Relaxed structures from a DFT study of AlMe3 adsorbed on bare Pd(111)

They can include metastable forms and reference structures, such as a clean host or a free molecule. Learned potentials proposed many of the starting structures, and made any amorphous part.

A slab (AlC3H9Pd64), relaxed in r2SCAN+rVV10 with the first 32 atoms held:
77
Lattice="11.0037 0 0 -5.5019 9.5295 0 0 0 28" pbc="T T F"
Pd 0 1.589 5
Pd 2.751 1.589 5
Pd 5.503 1.589 5
Pd 8.254 1.589 5
Pd -1.375 3.971 5
Pd 1.375 3.971 5
Pd 4.127 3.971 5
Pd 6.878 3.971 5
Pd -2.751 6.354 5
Pd 0 6.354 5
Pd 2.751 6.354 5
Pd 5.503 6.354 5
Pd -4.127 8.736 5
Pd -1.375 8.736 5
Pd 1.375 8.736 5
Pd 4.127 8.736 5
Pd 1.375 0.794 7.246
Pd 4.127 0.794 7.246
Pd 6.878 0.794 7.246
Pd 9.629 0.794 7.246
Pd 0 3.177 7.246
Pd 2.751 3.177 7.246
Pd 5.503 3.177 7.246
Pd 8.254 3.177 7.246
Pd -1.375 5.559 7.246
Pd 1.375 5.559 7.246
Pd 4.127 5.559 7.246
Pd 6.878 5.559 7.246
Pd -2.751 7.942 7.246
Pd 0 7.942 7.246
Pd 2.751 7.942 7.246
Pd 5.503 7.942 7.246
Pd 5.494 0.002 9.478
Pd 8.255 -0.001 9.476
Pd -1.376 2.381 9.473
Pd 1.375 2.382 9.469
Pd 4.124 2.384 9.464
Pd 6.872 2.389 9.478
Pd -0.004 4.767 9.474
Pd 2.752 4.766 9.469
Pd 5.509 4.788 9.507
Pd 8.248 4.761 9.467
Pd 1.377 7.149 9.473
Pd 4.136 7.145 9.51
Pd -1.374 7.154 9.467
Pd -5.495 9.524 9.51
Pd -2.767 9.512 9.507
Pd 6.855 7.161 9.561
Pd -0.023 1.615 11.718
Pd 2.772 1.606 11.712
Pd 5.507 1.586 11.735
Pd 8.244 1.594 11.736
Pd 4.122 3.945 11.712
Pd -1.372 3.968 11.738
Pd 1.371 3.974 11.723
Pd 6.889 3.961 11.746
Pd -2.699 6.324 11.702
Pd 0.005 6.352 11.738
Pd 2.718 6.36 11.719
Pd -1.362 8.731 11.747
Pd 1.367 8.741 11.736
Pd 4.092 8.755 11.74
Pd 5.452 6.329 11.916
Pd -4.132 8.793 11.915
Al -3.937 7.043 13.628
H 0.793 0.766 13.878
H 3.882 6.023 13.881
C 4.97 6.116 13.976
C -4.21 9.324 13.972
H 5.359 5.196 14.415
H -3.221 9.48 14.405
H 5.096 6.945 14.69
H -4.842 8.78 14.691
C -3.082 6.562 15.312
H -2.939 5.48 15.365
H -2.092 7.022 15.372
H -3.652 6.872 16.192

A slab (AlC3H9Pd64), relaxed in r2SCAN+rVV10 with the first 32 atoms held:
77
Lattice="11.0037 0 0 -5.5019 9.5295 0 0 0 28" pbc="T T F"
Pd 0 1.589 5
Pd 2.751 1.589 5
Pd 5.503 1.589 5
Pd 8.254 1.589 5
Pd -1.375 3.971 5
Pd 1.375 3.971 5
Pd 4.127 3.971 5
Pd 6.878 3.971 5
Pd -2.751 6.354 5
Pd 0 6.354 5
Pd 2.751 6.354 5
Pd 5.503 6.354 5
Pd -4.127 8.736 5
Pd -1.375 8.736 5
Pd 1.375 8.736 5
Pd 4.127 8.736 5
Pd 1.375 0.794 7.246
Pd 4.127 0.794 7.246
Pd 6.878 0.794 7.246
Pd 9.629 0.794 7.246
Pd 0 3.177 7.246
Pd 2.751 3.177 7.246
Pd 5.503 3.177 7.246
Pd 8.254 3.177 7.246
Pd -1.375 5.559 7.246
Pd 1.375 5.559 7.246
Pd 4.127 5.559 7.246
Pd 6.878 5.559 7.246
Pd -2.751 7.942 7.246
Pd 0 7.942 7.246
Pd 2.751 7.942 7.246
Pd 5.503 7.942 7.246
Pd -1.366 2.371 9.505
Pd 1.353 2.373 9.515
Pd 4.129 2.383 9.457
Pd 6.88 2.378 9.472
Pd 0 4.764 9.476
Pd 2.745 4.758 9.475
Pd 5.5 4.768 9.469
Pd 8.252 4.765 9.468
Pd -1.374 7.147 9.476
Pd 1.374 7.146 9.473
Pd -4.129 7.163 9.503
Pd 4.124 7.151 9.471
Pd -2.765 9.514 9.514
Pd -0.008 9.527 9.477
Pd 2.754 9.524 9.474
Pd 0.016 0.008 9.56
Pd 2.793 1.611 11.706
Pd 5.501 1.584 11.731
Pd 8.219 1.584 11.726
Pd -1.39 3.988 11.723
Pd 1.382 3.982 11.745
Pd 4.129 3.962 11.727
Pd 6.872 3.963 11.733
Pd -2.739 6.331 11.72
Pd 2.745 6.344 11.726
Pd 5.486 6.32 11.717
Pd 0.001 6.351 11.734
Pd 1.367 8.725 11.729
Pd 4.101 8.716 11.733
Pd -1.361 8.732 11.75
Pd -0.053 1.616 11.924
Pd -4.126 8.682 11.92
Al 1.565 0.906 13.643
H 9.385 1.891 13.894
H 6.36 7.181 13.879
C -0.529 1.822 13.987
C -4.183 8.17 13.986
H -0.157 2.753 14.419
H -3.194 8.044 14.43
H -0.384 1.002 14.709
H -4.843 8.686 14.701
C 2.43 1.412 15.314
H 3.44 0.994 15.354
H 2.529 2.499 15.372
H 1.889 1.073 16.201

A slab (AlC3H9Pd64), relaxed in r2SCAN+rVV10 with the first 32 atoms held:
77
Lattice="11.0037 0 0 -5.5019 9.5295 0 0 0 28" pbc="T T F"
Pd 0 1.589 5
Pd 2.751 1.589 5
Pd 5.503 1.589 5
Pd 8.254 1.589 5
Pd -1.375 3.971 5
Pd 1.375 3.971 5
Pd 4.127 3.971 5
Pd 6.878 3.971 5
Pd -2.751 6.354 5
Pd 0 6.354 5
Pd 2.751 6.354 5
Pd 5.503 6.354 5
Pd -4.127 8.736 5
Pd -1.375 8.736 5
Pd 1.375 8.736 5
Pd 4.127 8.736 5
Pd 1.375 0.794 7.246
Pd 4.127 0.794 7.246
Pd 6.878 0.794 7.246
Pd 9.629 0.794 7.246
Pd 0 3.177 7.246
Pd 2.751 3.177 7.246
Pd 5.503 3.177 7.246
Pd 8.254 3.177 7.246
Pd -1.375 5.559 7.246
Pd 1.375 5.559 7.246
Pd 4.127 5.559 7.246
Pd 6.878 5.559 7.246
Pd -2.751 7.942 7.246
Pd 0 7.942 7.246
Pd 2.751 7.942 7.246
Pd 5.503 7.942 7.246
Pd -0.002 0.001 9.459
Pd -1.372 2.386 9.472
Pd 1.383 2.376 9.479
Pd 4.128 2.381 9.475
Pd 6.881 2.381 9.463
Pd -2.742 4.781 9.5
Pd 0.006 4.769 9.474
Pd 2.754 4.764 9.472
Pd 5.504 4.765 9.475
Pd -4.108 7.132 9.517
Pd 1.375 7.141 9.473
Pd 4.136 7.144 9.478
Pd -2.729 9.522 9.517
Pd -0.009 9.514 9.501
Pd 2.749 9.525 9.472
Pd -1.386 7.154 9.558
Pd 0.006 1.583 11.737
Pd 2.751 1.597 11.748
Pd 5.526 1.603 11.711
Pd 8.27 1.579 11.73
Pd -1.347 3.94 11.721
Pd 6.877 3.942 11.711
Pd 1.392 3.964 11.733
Pd 4.132 3.968 11.728
Pd 0.032 6.335 11.738
Pd 2.766 6.343 11.733
Pd 5.495 6.349 11.748
Pd 1.416 8.727 11.721
Pd 4.134 8.733 11.737
Pd -4.17 8.761 11.709
Pd -2.746 6.293 11.92
Pd -1.321 8.761 11.92
Al -2.937 8.047 13.641
H -2.245 4.789 13.885
H 0.224 9.106 13.884
C -2.698 5.782 13.986
C -0.859 8.977 13.988
H 4.231 0.353 14.439
H 7.315 5.666 14.429
H -2.035 6.296 14.7
H -0.954 8.137 14.694
C -3.806 8.545 15.312
H 1.557 0.099 15.354
H 6.205 8.089 15.369
H -3.242 8.241 16.199

A slab (AlC3H9Pd64), relaxed in rev-vdW-DF2 with the first 32 atoms held:
77
Lattice="11.0752 0 0 -5.5376 9.5914 0 0 0 28.182" pbc="T T F"
Pd 0 1.599 5.033
Pd 2.769 1.599 5.033
Pd 5.539 1.599 5.033
Pd 8.308 1.599 5.033
Pd -1.384 3.997 5.033
Pd 1.384 3.997 5.033
Pd 4.154 3.997 5.033
Pd 6.923 3.997 5.033
Pd -2.769 6.395 5.033
Pd 0 6.395 5.033
Pd 2.769 6.395 5.033
Pd 5.539 6.395 5.033
Pd -4.154 8.793 5.033
Pd -1.384 8.793 5.033
Pd 1.384 8.793 5.033
Pd 4.154 8.793 5.033
Pd 1.384 0.799 7.293
Pd 4.154 0.799 7.293
Pd 6.923 0.799 7.293
Pd 9.692 0.799 7.293
Pd 0 3.198 7.293
Pd 2.769 3.198 7.293
Pd 5.539 3.198 7.293
Pd 8.308 3.198 7.293
Pd -1.384 5.595 7.293
Pd 1.384 5.595 7.293
Pd 4.154 5.595 7.293
Pd 6.923 5.595 7.293
Pd -2.769 7.994 7.293
Pd 0 7.994 7.293
Pd 2.769 7.994 7.293
Pd 5.539 7.994 7.293
Pd -0.001 0.001 9.537
Pd 8.296 0.004 9.539
Pd 1.381 2.397 9.533
Pd 4.151 2.399 9.528
Pd 6.919 2.4 9.524
Pd 9.683 2.405 9.539
Pd -0.007 4.792 9.525
Pd 2.763 4.8 9.535
Pd 5.536 4.798 9.528
Pd 1.384 7.203 9.525
Pd 4.152 7.197 9.532
Pd -2.764 4.821 9.567
Pd -4.146 7.192 9.569
Pd -1.411 7.21 9.624
Pd -2.764 9.587 9.569
Pd -0.019 9.575 9.567
Pd -0.013 1.606 11.809
Pd 2.743 1.626 11.788
Pd 5.554 1.618 11.781
Pd 8.306 1.599 11.807
Pd -1.379 3.993 11.818
Pd 1.384 3.994 11.809
Pd 4.145 4.002 11.795
Pd 6.914 3.974 11.781
Pd 0.054 6.364 11.766
Pd 2.771 6.396 11.809
Pd 5.501 6.404 11.788
Pd -4.188 8.813 11.809
Pd 1.391 8.79 11.818
Pd 4.14 8.8 11.809
Pd -2.827 6.373 12.005
Pd -1.395 8.854 12.005
Al -1.169 7.07 13.703
H 3.624 0.84 13.968
H 6.623 6.035 13.968
C -3.36 6.168 14.06
C -1.484 9.419 14.059
H -2.94 5.265 14.524
H -0.492 9.505 14.525
H -3.246 7.036 14.736
H -2.18 8.886 14.736
C -0.401 6.627 15.448
H -0.289 5.535 15.536
H 0.603 7.071 15.534
H -1.01 6.981 16.294

A slab (AlC3H9Pd64), relaxed in vdW-DF2 with the first 32 atoms held:
77
Lattice="11.5682 0 0 -5.7841 10.0183 0 0 0 29.4364" pbc="T T F"
Pd 0 1.671 5.257
Pd 2.892 1.671 5.257
Pd 5.785 1.671 5.257
Pd 8.677 1.671 5.257
Pd -1.446 4.175 5.257
Pd 1.445 4.175 5.257
Pd 4.339 4.175 5.257
Pd 7.231 4.175 5.257
Pd -2.892 6.68 5.257
Pd 0 6.68 5.257
Pd 2.892 6.68 5.257
Pd 5.785 6.68 5.257
Pd -4.339 9.184 5.257
Pd -1.446 9.184 5.257
Pd 1.445 9.184 5.257
Pd 4.339 9.184 5.257
Pd 1.445 0.835 7.618
Pd 4.339 0.835 7.618
Pd 7.231 0.835 7.618
Pd 10.123 0.835 7.618
Pd 0 3.34 7.618
Pd 2.892 3.34 7.618
Pd 5.785 3.34 7.618
Pd 8.677 3.34 7.618
Pd -1.446 5.844 7.618
Pd 1.445 5.844 7.618
Pd 4.339 5.844 7.618
Pd 7.231 5.844 7.618
Pd -2.892 8.349 7.618
Pd 0 8.349 7.618
Pd 2.892 8.349 7.618
Pd 5.785 8.349 7.618
Pd 1.441 2.5 9.946
Pd 4.334 2.503 9.941
Pd 7.22 2.51 9.942
Pd -0.015 5 9.935
Pd 5.783 5.013 9.941
Pd 1.446 7.531 9.934
Pd 4.339 7.52 9.945
Pd 0.001 0 9.96
Pd 8.656 0.007 9.963
Pd 10.106 2.518 9.963
Pd 2.881 5.016 9.952
Pd -2.885 5.053 10.005
Pd -4.324 7.513 10.004
Pd -2.884 10.006 10.005
Pd -0.035 9.989 10.005
Pd -1.491 7.539 10.105
Pd -0.028 1.683 12.326
Pd 2.847 1.702 12.289
Pd 5.799 1.682 12.29
Pd 8.669 1.673 12.324
Pd 1.446 4.162 12.326
Pd 4.329 4.178 12.301
Pd 7.225 4.152 12.29
Pd 0.098 6.621 12.251
Pd 2.902 6.684 12.326
Pd 5.73 6.702 12.288
Pd -4.384 9.21 12.344
Pd 4.312 9.201 12.326
Pd -1.449 4.19 12.356
Pd 1.431 9.177 12.355
Pd -2.998 6.662 12.721
Pd -1.483 9.278 12.724
Al -1.059 7.281 14.203
H 3.862 1.115 14.621
H 6.733 6.127 14.614
C 4.128 0.063 14.72
C 7.778 6.416 14.715
H -3.238 5.628 15.224
H -3.729 7.365 15.246
H -0.696 9.992 15.227
H -2.45 9.559 15.252
C -0.653 7.039 16.114
H -0.583 5.972 16.345
H 0.311 7.498 16.349
H -1.413 7.482 16.762
